Relaxed structures: P63/mmc Ti2AlC(0001) on Cmc21 Zn2PN3(100)

10 cells of Ti2AlC(0001) on 3 of Zn2PN3(100), with [1-100] along [010]; the film is strained by +2.9% and −3.3% in the plane and +0.2% along its normal. The learned potential PET-MAD placed the film on the substrate, for up to three pairs of terminations. DFT then relaxed up to 6 Å on each side of the interface, with the rest of the substrate held and the rest of the film rigid, and the same atoms of each slab alone.

The interface (20 Al, 20 C, 72 N, 24 P, 40 Ti and 48 Zn atoms), relaxed in r2SCAN+rVV10:
224
Lattice="0 5.4378 0 -14.7597 0 0 0 0 43.2" pbc="T T F"
N -12.772 1.644 6.558
N -7.852 1.644 6.558
N -2.932 1.644 6.558
Zn -14.667 1.952 6.644
Zn -9.748 1.952 6.644
Zn -4.828 1.952 6.644
Zn -12.206 3.486 6.646
Zn -7.286 3.486 6.646
Zn -2.366 3.486 6.646
N -10.313 3.795 6.559
N -5.393 3.795 6.559
N -0.473 3.795 6.559
N -10.65 0.652 7.927
N -5.73 0.652 7.927
N -0.811 0.652 7.927
P -12.366 0.882 7.908
P -7.446 0.882 7.908
P -2.526 0.882 7.908
P -9.906 4.558 7.909
P -4.986 4.558 7.909
P -0.066 4.558 7.909
N -13.11 4.788 7.929
N -8.19 4.788 7.929
N -3.27 4.788 7.929
N -12.762 1.648 9.286
N -7.843 1.648 9.286
N -2.923 1.648 9.286
N -10.303 3.79 9.286
N -5.383 3.79 9.286
N -0.463 3.79 9.286
Zn -14.755 1.855 9.51
Zn -9.835 1.855 9.51
Zn -4.915 1.855 9.51
Zn -12.294 3.583 9.509
Zn -7.375 3.583 9.509
Zn -2.455 3.583 9.509
Zn -12.303 0.866 11.059
Zn -7.383 0.866 11.059
Zn -2.463 0.866 11.059
Zn -9.845 4.571 11.059
Zn -4.925 4.571 11.059
Zn -0.005 4.571 11.059
N -10.309 1.066 11.263
N -5.39 1.066 11.263
N -0.47 1.066 11.263
N -12.77 4.371 11.263
N -7.85 4.371 11.263
N -2.93 4.371 11.263
P -9.902 1.851 12.607
P -4.982 1.851 12.607
P -0.062 1.851 12.607
N -13.121 2.075 12.607
N -8.201 2.075 12.607
N -3.281 2.075 12.607
N -10.661 3.363 12.607
N -5.741 3.363 12.607
N -0.821 3.363 12.607
P -12.362 3.587 12.607
P -7.442 3.587 12.607
P -2.522 3.587 12.607
N -10.309 1.066 13.951
N -5.39 1.066 13.951
N -0.47 1.066 13.951
N -12.77 4.371 13.951
N -7.85 4.371 13.951
N -2.93 4.371 13.951
Zn -12.3 0.866 14.141
Zn -7.38 0.866 14.141
Zn -2.46 0.866 14.141
Zn -9.84 4.572 14.141
Zn -4.92 4.572 14.141
Zn -0.001 4.572 14.141
Zn -9.84 1.853 15.727
Zn -4.92 1.853 15.727
Zn -0.001 1.853 15.727
Zn -12.3 3.584 15.727
Zn -7.38 3.584 15.727
Zn -2.46 3.584 15.727
N -12.77 1.653 15.918
N -7.85 1.653 15.918
N -2.93 1.653 15.918
N -10.309 3.785 15.918
N -5.39 3.785 15.918
N -0.47 3.785 15.918
N -10.661 0.644 17.261
N -5.741 0.644 17.261
N -0.821 0.644 17.261
P -12.362 0.868 17.261
P -7.442 0.868 17.261
P -2.522 0.868 17.261
P -9.902 4.57 17.261
P -4.982 4.57 17.261
P -0.062 4.57 17.261
N -13.121 4.794 17.261
N -8.201 4.794 17.261
N -3.281 4.794 17.261
N -12.736 1.673 18.603
N -7.86 1.654 18.61
N -2.957 1.666 18.596
N -10.31 3.776 18.612
N -5.383 3.774 18.609
N -0.486 3.776 18.594
Zn -14.728 1.877 18.682
Zn -4.938 1.833 18.832
Zn -12.3 3.614 18.837
Zn -7.375 3.582 18.795
Zn -9.85 1.832 18.872
Zn -2.473 3.592 18.858
Zn -2.47 0.858 20.336
N -0.482 1.023 20.346
Zn -12.241 0.871 20.361
Zn -7.372 0.869 20.374
Zn -14.754 4.541 20.36
Zn -4.915 4.544 20.384
Zn -9.8 4.555 20.365
N -5.392 1.015 20.632
N -12.771 4.437 20.634
N -7.824 4.384 20.567
N -10.294 1.005 20.724
N -2.939 4.409 20.689
P -0.049 1.745 21.691
N -13.134 2.104 21.717
N -8.179 2.079 21.849
N -3.253 2.052 21.84
N -0.835 3.24 21.806
N -10.638 3.358 21.835
N -5.724 3.327 21.865
P -12.334 3.585 21.936
P -7.428 3.594 21.916
P -4.937 1.812 21.964
P -9.877 1.861 22.041
P -2.52 3.557 22
N -0.278 0.744 22.935
Zn -2.179 1.091 23.348
N -7.833 4.335 23.296
Zn -9.933 4.593 23.314
Zn -7.381 1.006 23.374
Zn -13.013 1.087 23.423
N -5.218 1.095 23.393
N -12.63 4.177 23.422
Zn -0.026 4.175 23.385
Zn -4.982 4.495 23.375
N -2.857 4.151 23.509
N -10.162 1.284 23.556
Ti -7.403 3.14 25.245
Ti -11.777 0.222 25.286
Ti -8.917 0.344 25.333
Ti -0.102 0.453 25.283
Ti -10.39 2.924 25.304
Ti -13.341 3.094 25.291
Ti -1.594 3.076 25.323
Ti -3.057 0.242 25.43
Ti -5.946 0.379 25.378
Ti -4.471 3.017 25.384
C -11.864 2.099 26.418
C -8.892 2.143 26.424
C -0.064 2.178 26.447
C -13.35 4.882 26.411
C -3.018 2.105 26.508
C -5.977 2.162 26.472
C -10.369 4.803 26.511
C -4.51 4.819 26.548
C -7.431 4.87 26.461
C -1.535 4.868 26.475
Ti -13.331 1.221 27.594
Ti -10.389 1.202 27.616
Ti -7.451 1.24 27.632
Ti -1.527 1.232 27.638
Ti -11.869 3.926 27.6
Ti -8.908 3.928 27.612
Ti -0.051 3.963 27.604
Ti -4.499 1.219 27.663
Ti -5.982 3.937 27.654
Ti -3.004 3.921 27.666
Al -11.868 0.262 29.892
Al -8.916 0.262 29.892
Al -5.964 0.262 29.892
Al -3.012 0.262 29.892
Al -0.06 0.262 29.892
Al -13.344 2.98 29.892
Al -10.392 2.98 29.892
Al -7.44 2.98 29.892
Al -4.488 2.98 29.892
Al -1.536 2.98 29.892
Ti -13.342 1.185 32.145
Ti -10.39 1.185 32.145
Ti -7.438 1.185 32.145
Ti -4.486 1.185 32.145
Ti -1.534 1.185 32.145
Ti -11.866 3.904 32.145
Ti -8.914 3.904 32.145
Ti -5.962 3.904 32.145
Ti -3.01 3.904 32.145
Ti -0.058 3.904 32.145
C -11.867 2.097 33.294
C -8.915 2.097 33.294
C -5.963 2.097 33.294
C -3.011 2.097 33.294
C -0.059 2.097 33.294
C -13.343 4.816 33.294
C -10.391 4.816 33.294
C -7.439 4.816 33.294
C -4.487 4.816 33.294
C -1.535 4.816 33.294
Ti -11.866 0.29 34.456
Ti -8.914 0.29 34.456
Ti -5.962 0.29 34.456
Ti -3.01 0.29 34.456
Ti -0.058 0.29 34.456
Ti -13.342 3.009 34.456
Ti -10.39 3.009 34.456
Ti -7.438 3.009 34.456
Ti -4.486 3.009 34.456
Ti -1.534 3.009 34.456
Al -13.339 1.229 36.694
Al -10.387 1.229 36.694
Al -7.435 1.229 36.694
Al -4.483 1.229 36.694
Al -1.531 1.229 36.694
Al -11.863 3.948 36.694
Al -8.911 3.948 36.694
Al -5.959 3.948 36.694
Al -3.007 3.948 36.694
Al -0.055 3.948 36.694

The strained slab of P63/mmc Ti2AlC(0001) alone (20 Al, 20 C and 40 Ti atoms), relaxed in r2SCAN+rVV10:
80
Lattice="0 5.4378 0 -14.7597 0 0 0 0 25.6" pbc="T T F"
Ti -11.865 0.323 7.115
Ti -8.913 0.323 7.115
Ti -5.961 0.323 7.115
Ti -3.009 0.323 7.115
Ti -0.057 0.323 7.115
Ti -13.341 3.042 7.115
Ti -10.389 3.042 7.115
Ti -7.437 3.042 7.115
Ti -4.485 3.042 7.115
Ti -1.533 3.042 7.115
C -11.865 2.126 8.241
C -8.913 2.126 8.241
C -5.961 2.126 8.241
C -3.009 2.126 8.241
C -0.057 2.126 8.241
C -13.341 4.845 8.241
C -10.389 4.845 8.24
C -7.437 4.845 8.24
C -4.485 4.845 8.241
C -1.533 4.845 8.241
Ti -13.341 1.216 9.411
Ti -10.389 1.216 9.411
Ti -7.437 1.216 9.411
Ti -4.485 1.216 9.411
Ti -1.533 1.216 9.411
Ti -11.865 3.935 9.411
Ti -8.913 3.935 9.411
Ti -5.961 3.935 9.411
Ti -3.009 3.935 9.411
Ti -0.057 3.935 9.411
Al -11.865 0.262 11.682
Al -8.913 0.262 11.682
Al -5.961 0.262 11.682
Al -3.009 0.262 11.682
Al -0.057 0.262 11.682
Al -13.341 2.981 11.682
Al -10.389 2.981 11.682
Al -7.437 2.981 11.682
Al -4.485 2.981 11.682
Al -1.533 2.981 11.682
Ti -13.339 1.185 13.936
Ti -10.387 1.185 13.936
Ti -7.435 1.185 13.936
Ti -4.484 1.185 13.936
Ti -1.532 1.185 13.936
Ti -11.863 3.904 13.936
Ti -8.911 3.904 13.936
Ti -5.96 3.904 13.936
Ti -3.008 3.904 13.936
Ti -0.056 3.904 13.936
C -11.864 2.097 15.085
C -8.912 2.097 15.085
C -5.96 2.097 15.085
C -3.008 2.097 15.085
C -0.056 2.097 15.085
C -13.34 4.816 15.085
C -10.388 4.816 15.085
C -7.436 4.816 15.085
C -4.484 4.816 15.085
C -1.532 4.816 15.085
Ti -11.863 0.29 16.247
Ti -8.911 0.29 16.247
Ti -5.96 0.29 16.247
Ti -3.008 0.29 16.247
Ti -0.056 0.29 16.247
Ti -13.339 3.009 16.247
Ti -10.387 3.009 16.247
Ti -7.435 3.009 16.247
Ti -4.484 3.009 16.247
Ti -1.532 3.009 16.247
Al -13.336 1.229 18.485
Al -10.384 1.229 18.485
Al -7.432 1.229 18.485
Al -4.48 1.229 18.485
Al -1.528 1.229 18.485
Al -11.86 3.948 18.485
Al -8.908 3.948 18.485
Al -5.956 3.948 18.485
Al -3.004 3.948 18.485
Al -0.052 3.948 18.485

The interface (20 Al, 20 C, 72 N, 24 P, 40 Ti and 48 Zn atoms), relaxed in r2SCAN+rVV10:
224
Lattice="0 5.4378 0 -14.7597 0 0 0 0 44.8" pbc="T T F"
N -12.772 1.644 7.296
N -7.852 1.644 7.296
N -2.932 1.644 7.296
N -10.313 3.795 7.297
N -5.393 3.795 7.297
N -0.473 3.795 7.297
Zn -14.667 1.952 7.383
Zn -9.748 1.952 7.383
Zn -4.828 1.952 7.383
Zn -12.206 3.486 7.385
Zn -7.286 3.486 7.385
Zn -2.366 3.486 7.385
P -12.366 0.882 8.647
P -7.446 0.882 8.647
P -2.526 0.882 8.647
P -9.906 4.558 8.647
P -4.986 4.558 8.647
P -0.066 4.558 8.647
N -10.65 0.652 8.666
N -5.73 0.652 8.666
N -0.811 0.652 8.666
N -13.11 4.788 8.667
N -8.19 4.788 8.667
N -3.27 4.788 8.667
N -12.762 1.648 10.025
N -7.843 1.648 10.025
N -2.923 1.648 10.025
N -10.303 3.79 10.024
N -5.383 3.79 10.024
N -0.463 3.79 10.024
Zn -14.755 1.855 10.248
Zn -9.835 1.855 10.248
Zn -4.915 1.855 10.248
Zn -12.294 3.583 10.248
Zn -7.375 3.583 10.248
Zn -2.455 3.583 10.248
Zn -12.303 0.866 11.797
Zn -7.383 0.866 11.797
Zn -2.463 0.866 11.797
Zn -9.845 4.571 11.798
Zn -4.925 4.571 11.798
Zn -0.005 4.571 11.798
N -10.309 1.066 12.002
N -5.39 1.066 12.002
N -0.47 1.066 12.002
N -12.77 4.371 12.002
N -7.85 4.371 12.002
N -2.93 4.371 12.002
P -9.902 1.851 13.345
P -4.982 1.851 13.345
P -0.062 1.851 13.345
N -13.121 2.075 13.345
N -8.201 2.075 13.345
N -3.281 2.075 13.345
N -10.661 3.363 13.345
N -5.741 3.363 13.345
N -0.821 3.363 13.345
P -12.362 3.587 13.345
P -7.442 3.587 13.345
P -2.522 3.587 13.345
N -10.309 1.066 14.689
N -5.39 1.066 14.689
N -0.47 1.066 14.689
N -12.77 4.371 14.689
N -7.85 4.371 14.689
N -2.93 4.371 14.689
Zn -12.3 0.866 14.879
Zn -7.38 0.866 14.879
Zn -2.46 0.866 14.879
Zn -9.84 4.572 14.879
Zn -4.92 4.572 14.879
Zn -0.001 4.572 14.879
Zn -9.84 1.853 16.466
Zn -4.92 1.853 16.466
Zn -0.001 1.853 16.466
Zn -12.3 3.584 16.466
Zn -7.38 3.584 16.466
Zn -2.46 3.584 16.466
N -12.77 1.653 16.656
N -7.85 1.653 16.656
N -2.93 1.653 16.656
N -10.309 3.785 16.656
N -5.39 3.785 16.656
N -0.47 3.785 16.656
N -10.661 0.644 18
N -5.741 0.644 18
N -0.821 0.644 18
P -12.362 0.868 18
P -7.442 0.868 18
P -2.522 0.868 18
P -9.902 4.57 18
P -4.982 4.57 18
P -0.062 4.57 18
N -13.121 4.794 18
N -8.201 4.794 18
N -3.281 4.794 18
N -12.776 1.655 19.343
N -7.851 1.665 19.341
N -2.931 1.655 19.346
N -10.312 3.782 19.344
N -5.393 3.783 19.344
N -0.469 3.779 19.345
Zn -9.84 1.854 19.533
Zn -4.92 1.855 19.547
Zn -12.303 3.583 19.536
Zn -7.382 3.595 19.539
Zn -2.458 3.585 19.53
Zn -0.008 1.844 19.556
Zn -12.291 0.858 21.1
Zn -7.373 0.894 21.116
Zn -2.468 0.864 21.119
Zn -14.752 4.563 21.124
Zn -9.844 4.573 21.113
Zn -4.915 4.581 21.107
N -0.483 1.038 21.339
N -10.305 1.062 21.309
N -5.393 1.064 21.323
N -12.767 4.377 21.306
N -7.852 4.415 21.303
N -2.934 4.373 21.301
P -9.882 1.857 22.645
N -13.107 2.052 22.599
N -8.189 2.13 22.619
N -3.294 2.075 22.631
N -10.675 3.356 22.625
N -5.731 3.384 22.616
N -0.805 3.358 22.611
P -7.422 3.64 22.645
P -2.499 3.581 22.634
P -0.047 1.85 22.662
P -5.006 1.859 22.675
P -12.386 3.573 22.651
N -10.204 1.043 24.004
N -5.471 1.071 24.012
N -12.847 4.344 23.992
N -7.817 4.433 23.992
N -2.85 4.377 23.995
Zn -12.274 0.859 24.116
Zn -2.481 0.948 24.145
N -0.428 1.129 24.062
Zn -9.868 4.479 24.141
Zn -4.906 4.559 24.144
Zn -7.514 1.026 24.222
Zn -0.139 4.547 24.318
Al -9.572 1.315 25.915
Al -0.296 1.93 25.872
Al -12.994 3.934 25.922
Al -2.202 4.049 25.879
Al -7.639 4.121 25.893
Al -5.673 1.226 25.992
Al -12.363 1.31 26.444
Al -3.032 1.401 26.422
Al -4.974 3.839 26.424
Al -10.364 3.895 26.411
Ti -7.668 2.329 28.267
Ti -0.289 5.068 28.301
Ti -10.64 2.271 28.435
Ti -13.594 2.356 28.448
Ti -1.755 2.364 28.447
Ti -12.084 5.004 28.42
Ti -6.2 5.045 28.424
Ti -3.262 5.015 28.406
Ti -9.14 5.054 28.418
Ti -4.71 2.265 28.452
C -13.586 0.512 29.541
C -7.671 0.531 29.526
C -1.758 0.516 29.532
C -9.135 3.22 29.533
C -6.211 3.218 29.545
C -10.619 0.484 29.583
C -4.723 0.48 29.59
C -12.102 3.213 29.591
C -3.242 3.219 29.589
C -0.293 3.28 29.553
Ti -12.107 1.406 30.718
Ti -9.131 1.432 30.692
Ti -6.215 1.427 30.697
Ti -3.233 1.407 30.719
Ti -0.293 1.425 30.693
Ti -10.611 4.122 30.714
Ti -7.675 4.131 30.683
Ti -4.731 4.122 30.717
Ti -13.583 4.164 30.704
Ti -1.762 4.169 30.702
Al -13.576 2.374 32.981
Al -10.624 2.374 32.981
Al -7.672 2.374 32.981
Al -4.721 2.374 32.981
Al -1.769 2.374 32.981
Al -12.1 5.093 32.981
Al -9.148 5.093 32.981
Al -6.197 5.093 32.981
Al -3.245 5.093 32.981
Al -0.293 5.093 32.981
Ti -12.098 1.444 35.242
Ti -9.146 1.444 35.242
Ti -6.194 1.444 35.242
Ti -3.242 1.444 35.242
Ti -0.29 1.444 35.242
Ti -13.573 4.163 35.242
Ti -10.621 4.163 35.242
Ti -7.67 4.163 35.242
Ti -4.718 4.163 35.242
Ti -1.766 4.163 35.242
C -13.574 0.53 36.394
C -10.622 0.53 36.394
C -7.67 0.53 36.394
C -4.718 0.53 36.394
C -1.766 0.53 36.394
C -12.098 3.249 36.394
C -9.146 3.249 36.394
C -6.194 3.249 36.394
C -3.242 3.249 36.394
C -0.29 3.249 36.394
Ti -13.575 2.339 37.544
Ti -10.623 2.339 37.544
Ti -7.671 2.339 37.544
Ti -4.719 2.339 37.544
Ti -1.767 2.339 37.544
Ti -12.099 5.058 37.544
Ti -9.147 5.058 37.544
Ti -6.195 5.058 37.544
Ti -3.243 5.058 37.544
Ti -0.291 5.058 37.544

The strained slab of P63/mmc Ti2AlC(0001) alone (20 Al, 20 C and 40 Ti atoms), relaxed in r2SCAN+rVV10:
80
Lattice="0 5.4378 0 -14.7597 0 0 0 0 25.6" pbc="T T F"
Al -12.097 1.385 7.111
Al -9.145 1.385 7.111
Al -6.193 1.385 7.111
Al -3.241 1.385 7.111
Al -0.289 1.385 7.111
Al -13.573 4.104 7.111
Al -10.621 4.104 7.111
Al -7.669 4.104 7.111
Al -4.717 4.104 7.111
Al -1.765 4.104 7.111
Ti -13.574 2.316 9.341
Ti -10.622 2.316 9.341
Ti -7.67 2.316 9.341
Ti -4.718 2.316 9.341
Ti -1.767 2.316 9.341
Ti -12.098 5.035 9.341
Ti -9.146 5.035 9.341
Ti -6.194 5.035 9.341
Ti -3.243 5.035 9.341
Ti -0.29 5.035 9.341
C -13.574 0.506 10.503
C -10.623 0.506 10.503
C -7.671 0.506 10.503
C -4.719 0.506 10.503
C -1.767 0.506 10.503
C -12.098 3.225 10.503
C -9.146 3.225 10.503
C -6.195 3.225 10.503
C -3.243 3.225 10.503
C -0.291 3.225 10.503
Ti -12.099 1.42 11.642
Ti -9.147 1.42 11.642
Ti -6.195 1.42 11.642
Ti -3.243 1.42 11.642
Ti -0.291 1.42 11.642
Ti -13.575 4.138 11.642
Ti -10.623 4.138 11.642
Ti -7.671 4.138 11.642
Ti -4.719 4.138 11.642
Ti -1.767 4.138 11.642
Al -13.578 2.363 13.919
Al -10.626 2.363 13.919
Al -7.674 2.363 13.919
Al -4.722 2.363 13.919
Al -1.77 2.363 13.919
Al -12.102 5.082 13.919
Al -9.15 5.082 13.919
Al -6.198 5.082 13.919
Al -3.246 5.082 13.919
Al -0.294 5.082 13.919
Ti -12.099 1.433 16.18
Ti -9.147 1.433 16.18
Ti -6.195 1.433 16.18
Ti -3.243 1.433 16.18
Ti -0.291 1.433 16.18
Ti -13.575 4.152 16.18
Ti -10.623 4.152 16.18
Ti -7.671 4.152 16.18
Ti -4.719 4.152 16.18
Ti -1.767 4.152 16.18
C -13.575 0.519 17.332
C -10.623 0.519 17.332
C -7.671 0.519 17.332
C -4.719 0.519 17.332
C -1.767 0.519 17.332
C -12.099 3.238 17.332
C -9.147 3.238 17.332
C -6.195 3.238 17.332
C -3.243 3.238 17.332
C -0.291 3.238 17.332
Ti -13.576 2.328 18.483
Ti -10.624 2.328 18.483
Ti -7.672 2.328 18.483
Ti -4.72 2.328 18.483
Ti -1.768 2.328 18.483
Ti -12.1 5.047 18.483
Ti -9.148 5.047 18.483
Ti -6.196 5.047 18.483
Ti -3.244 5.047 18.483
Ti -0.292 5.047 18.483
